Relaxed surfaces of HfCaRb2O4 (P2/c)

Miller indices refer to the conventional cell with roughly a = 6.7 Å, b = 6.8 Å, c = 5.9 Å, beta = 107.2°. A slab's termination, or an adsorbate's site, needn't be the most stable one. Unless it was free, the lattice is the bulk crystal's, which may come from another functional.

A (10-1) slab (6 Ca, 6 Hf, 24 O and 12 Rb atoms), relaxed in r2SCAN+rVV10:
48
Lattice="6.7958 0 0 0 7.4815 0 0 0 29.0516" pbc="T T F"
Rb 0.837 5.988 7.731
O 6.171 3.543 8.021
Rb 4.233 6.135 8.015
O 2.368 3.673 8.29
O 2.374 0.838 8.359
Ca 4.266 2.303 8.374
Hf 0.899 2.297 8.539
O 6.117 0.729 8.697
O 0.789 2.23 10.519
O 4.463 2.13 10.661
Rb 5.984 4.522 10.717
Ca 2.582 0.694 10.784
Hf 5.918 0.674 10.787
Rb 2.6 4.605 10.775
O 4.445 6.773 10.868
O 0.734 6.745 11.161
O 6.06 0.729 12.92
O 2.362 0.68 13.154
Rb 0.837 3.008 13.265
Rb 4.227 3.004 13.251
Ca 4.243 6.742 13.296
Hf 0.875 6.753 13.292
O 2.353 5.335 13.417
O 6.071 5.265 13.637
O 0.724 6.756 15.415
O 4.443 6.686 15.635
Rb 2.569 1.535 15.8
Rb 5.958 1.532 15.787
Ca 2.553 5.279 15.756
Hf 5.921 5.268 15.76
O 4.434 3.86 15.898
O 0.735 3.81 16.132
O 6.062 5.276 17.891
O 2.351 5.248 18.184
Rb 0.812 0.018 18.335
Ca 4.214 3.845 18.267
Hf 0.878 3.865 18.265
Rb 4.196 7.416 18.276
O 2.333 2.41 18.391
O 6.007 2.31 18.532
O 0.678 3.811 20.354
Hf 5.897 2.243 20.512
Ca 2.53 2.237 20.678
O 4.422 3.701 20.692
O 4.428 0.867 20.762
O 0.625 0.996 21.03
Rb 2.563 5.886 21.037
Rb 5.959 6.033 21.321

A (121) slab (10 Ca, 10 Hf, 40 O and 20 Rb atoms), relaxed in r2SCAN+rVV10:
80
Lattice="10.0771 0 0 -1.1862 10.0374 0 0 0 26.7716" pbc="T T F"
Rb 0.56 9.633 7.726
Rb 3.998 2.114 8.027
Rb 8.422 7.163 8.034
Rb 6.235 4.643 8.054
O 1.254 2.755 8.173
O 7.889 9.929 8.193
O 3.218 5.048 8.343
O 5.354 7.269 8.306
Ca 9.072 2.118 8.44
O 1.216 6.824 8.466
O 3.231 9.205 8.491
Ca 5.663 9.64 8.45
Hf 3.383 7.171 8.637
O 9.154 4.546 8.727
Hf 1.182 4.69 8.657
O 6.682 1.981 8.788
O 1.059 4.641 10.63
O 3.366 7.195 10.587
O 8.844 2.333 10.744
O 5.627 9.954 10.746
Rb 1.769 1.896 10.794
Hf 6.736 1.947 10.821
Rb 8.395 9.471 10.815
Rb 4.059 4.454 10.873
Hf 8.883 4.513 10.888
Rb 6.183 7.027 10.92
Ca 1.027 7.088 10.917
Ca 3.298 9.557 10.866
O 6.85 4.193 10.961
O 8.854 6.56 10.993
O 4.636 1.828 11.165
O 1.009 9.336 11.352
O 9.047 4.484 12.923
O 6.621 1.945 13.032
O 1.185 7.249 13.244
O 3.216 9.636 13.265
Hf 4.529 1.785 13.385
Rb 9.566 1.759 13.352
Rb 1.72 4.283 13.371
Ca 6.75 4.281 13.395
Rb 3.912 6.802 13.401
Ca 8.959 6.804 13.376
Hf 1.102 9.3 13.387
Rb 6.142 9.327 13.419
O 2.415 1.45 13.507
O 4.447 3.837 13.528
O -0.989 9.14 13.74
O 6.661 6.601 13.848
O 4.623 1.75 15.42
O 0.996 9.257 15.607
O 6.855 4.525 15.779
O 8.859 6.893 15.811
Ca 2.334 1.529 15.905
Ca 4.604 3.998 15.854
Rb 9.526 4.058 15.851
Rb 1.573 6.632 15.899
Hf 6.826 6.572 15.884
O 0.005 1.132 16.026
Rb 7.314 1.614 15.956
O 6.864 8.752 16.028
Hf 8.973 9.138 15.951
Rb 3.863 9.19 15.978
O 4.572 6.444 16.142
O 2.265 3.89 16.185
O 6.555 6.54 18.045
O -1.05 9.105 17.983
Hf 2.248 3.914 18.135
Hf 4.45 6.396 18.115
Ca -0.032 1.445 18.321
O 2.401 1.88 18.281
O 4.415 4.262 18.305
Ca 6.637 8.967 18.331
O 2.414 6.038 18.428
O 0.278 3.817 18.466
O 7.819 1.156 18.579
O 4.377 8.33 18.599
Rb 7.287 3.923 18.738
Rb -0.604 6.442 18.718
Rb 1.634 8.971 18.745
Rb 5.072 1.453 19.046

A (100) slab (4 Ca, 4 Hf, 16 O and 8 Rb atoms), relaxed in r2SCAN+rVV10:
32
Lattice="5.7796 0 0 0 6.7958 0 0 0 28.7795" pbc="T T F"
Rb 3.244 6.304 8.189
Rb 0.569 3.937 8.268
O 4.431 4.531 9.93
O 4.181 0.731 10.146
O 1.533 2.375 10.054
O 1.331 6.054 10.063
Ca 5.227 2.552 11.131
Hf 2.35 0.908 11.183
Ca 2.391 4.251 11.191
Hf 5.267 5.955 11.162
O 0.529 0.733 12.258
O 3.195 2.365 12.348
O 0.291 4.442 12.298
O 3.436 6.063 12.281
Rb 4.268 0.84 14.396
Rb 1.365 2.572 14.401
Rb 4.28 4.224 14.379
Rb 1.377 5.956 14.383
O 2.45 4.431 16.431
O 2.209 0.733 16.498
O 5.354 2.354 16.481
O 5.116 6.063 16.521
Hf 0.378 0.841 17.618
Ca 3.254 2.545 17.588
Ca 0.418 4.244 17.648
Hf 3.295 5.888 17.597
O 1.464 6.065 18.633
O 4.314 0.742 18.717
O 4.112 4.421 18.726
O 1.214 2.265 18.849
Rb 5.076 2.859 20.511
Rb 2.401 0.492 20.59

A (011) slab (6 Ca, 6 Hf, 24 O and 12 Rb atoms), relaxed in r2SCAN+rVV10:
48
Lattice="6.7348 0 0 1.6918 8.7593 0 0 0 27.9262" pbc="T T F"
Rb 3.014 3.861 7.711
O 7.845 5.884 8.14
Ca 7.01 8.053 8.229
O 4.514 1.454 8.403
Rb 2.028 0.668 8.804
O 7.093 3.054 9.235
O 5.461 6.88 9.23
Hf 6.489 5.068 9.371
O 6.331 0.099 10.052
Hf 5.456 1.996 10.083
O 4.73 4.059 10.087
Rb 3.024 6.394 10.14
O 7.218 5.527 11.113
Rb 2.19 3.273 11.228
Ca 6.292 7.735 11.344
O 3.912 1.185 11.381
O 6.192 2.379 12.22
Rb 1.258 0.267 12.296
Ca 5.441 4.625 12.402
O 4.606 6.813 12.684
Hf 4.646 1.589 13.413
Rb 2.1 5.947 13.437
O 3.766 3.452 13.491
O 7.051 8.278 13.481
O 3.035 0.566 14.445
O 6.32 5.392 14.435
Rb 1.252 2.897 14.489
Hf 5.44 7.255 14.514
O 5.48 2.031 15.243
Ca 4.645 4.219 15.524
Rb 2.093 8.577 15.63
O 3.894 6.465 15.706
O 6.174 7.659 16.545
Ca 3.794 1.109 16.582
Rb 1.161 5.571 16.698
O 2.868 3.317 16.813
Rb 7.062 2.45 17.786
O 5.356 4.785 17.839
Hf 4.63 6.848 17.843
O 3.755 8.745 17.874
Hf 3.597 3.776 18.555
O 4.625 1.964 18.696
O 2.993 5.79 18.691
Rb 8.058 8.176 19.122
O 5.572 7.39 19.523
Ca 3.076 0.791 19.697
O 2.241 2.96 19.787
Rb 7.072 4.983 20.215

A (010) slab (4 Ca, 4 Hf, 16 O and 8 Rb atoms), relaxed in r2SCAN+rVV10:
32
Lattice="5.7796 0 0 -1.9714 6.4398 0 0 0 27.84" pbc="T T F"
Rb 3.349 3.22 7.706
Ca 1.445 0 8.171
O 5.258 1.158 8.22
O 1.44 5.282 8.22
Hf 4.335 0 9.577
Rb 0.459 3.22 9.638
O 2.505 1.119 9.751
O -1.586 5.32 9.751
O 5.411 1.07 11.257
Rb 3.349 3.22 11.311
O 1.287 5.369 11.257
Hf 1.445 0 11.44
O 2.274 1.163 12.877
O -1.356 5.277 12.877
Ca 4.335 0 13.049
Rb 0.459 3.22 13.078
Ca 1.445 0 14.791
Rb 3.349 3.22 14.762
O 5.164 1.163 14.963
O 1.534 5.277 14.963
Hf 4.335 0 16.4
Rb 0.459 3.22 16.529
O 2.521 1.07 16.583
O -1.603 5.369 16.583
O 5.394 1.119 18.089
O 1.304 5.32 18.089
Rb 3.349 3.22 18.202
Hf 1.445 0 18.263
O 2.368 1.158 19.62
O -1.45 5.282 19.62
Ca 4.335 0 19.669
Rb 0.459 3.22 20.134

A (10-1) slab (10 Ca, 10 Hf, 40 O and 20 Rb atoms), relaxed in r2SCAN+rVV10 with the first 32 atoms held:
80
Lattice="6.7958 0 0 0 7.4815 0 0 0 39.0012" pbc="T T F"
O 0.723 6.753 15.412
O 4.445 6.693 15.647
Rb 2.572 1.534 15.77
Rb 5.962 1.534 15.77
Ca 2.557 5.275 15.77
Hf 5.926 5.275 15.77
O 4.445 3.857 15.892
O 0.723 3.797 16.127
O 6.073 5.282 17.9
O 2.351 5.222 18.134
Rb 0.834 0.063 18.257
Rb 4.224 0.063 18.257
Hf 0.87 3.804 18.257
Ca 4.239 3.804 18.257
O 2.351 2.386 18.38
O 6.073 2.326 18.614
O 0.723 3.811 20.387
O 4.445 3.751 20.622
Ca 2.557 2.333 20.744
Hf 5.926 2.333 20.744
Rb 2.572 6.074 20.744
Rb 5.962 6.074 20.744
O 4.445 0.915 20.867
O 0.723 0.855 21.102
O 6.073 2.34 22.874
O 2.351 2.281 23.109
Hf 0.87 0.862 23.232
Ca 4.239 0.862 23.232
Rb 0.834 4.603 23.232
Rb 4.224 4.603 23.232
O 2.351 6.926 23.354
O 6.073 6.866 23.589
Rb 0.835 5.988 7.72
O 6.168 3.545 8.02
Rb 4.232 6.137 8.012
O 2.365 3.673 8.286
O 2.371 0.838 8.357
Ca 4.263 2.303 8.371
Hf 0.896 2.296 8.537
O 6.116 0.73 8.695
O 0.787 2.231 10.517
O 4.461 2.131 10.658
Rb 5.982 4.524 10.708
Ca 2.58 0.696 10.784
Hf 5.915 0.675 10.787
Rb 2.599 4.608 10.769
O 4.443 6.774 10.868
O 0.731 6.745 11.159
O 6.058 0.731 12.919
O 2.36 0.68 13.151
Rb 4.23 3.018 13.243
Rb 0.835 3.014 13.257
Hf 0.874 6.748 13.288
Ca 4.242 6.742 13.299
O 2.352 5.335 13.413
O 6.071 5.271 13.639
O 0.725 0.867 25.362
O 4.444 0.802 25.588
Rb 5.961 3.124 25.744
Ca 2.554 6.877 25.703
Hf 5.922 6.871 25.714
Rb 2.566 3.119 25.758
O 4.436 5.458 25.85
O 0.738 5.406 26.082
O 6.065 6.874 27.842
O 2.353 6.845 28.134
Rb 4.197 1.529 28.232
Ca 4.216 5.442 28.218
Hf 0.881 5.462 28.215
Rb 0.814 1.614 28.293
O 2.335 4.006 28.343
O 6.009 3.906 28.484
O 0.68 5.408 30.306
Hf 5.9 3.841 30.464
Ca 2.533 3.834 30.63
O 4.425 5.299 30.644
O 4.43 2.465 30.716
Rb 2.564 0.001 30.989
O 0.627 2.593 30.982
Rb 5.961 0.149 31.281
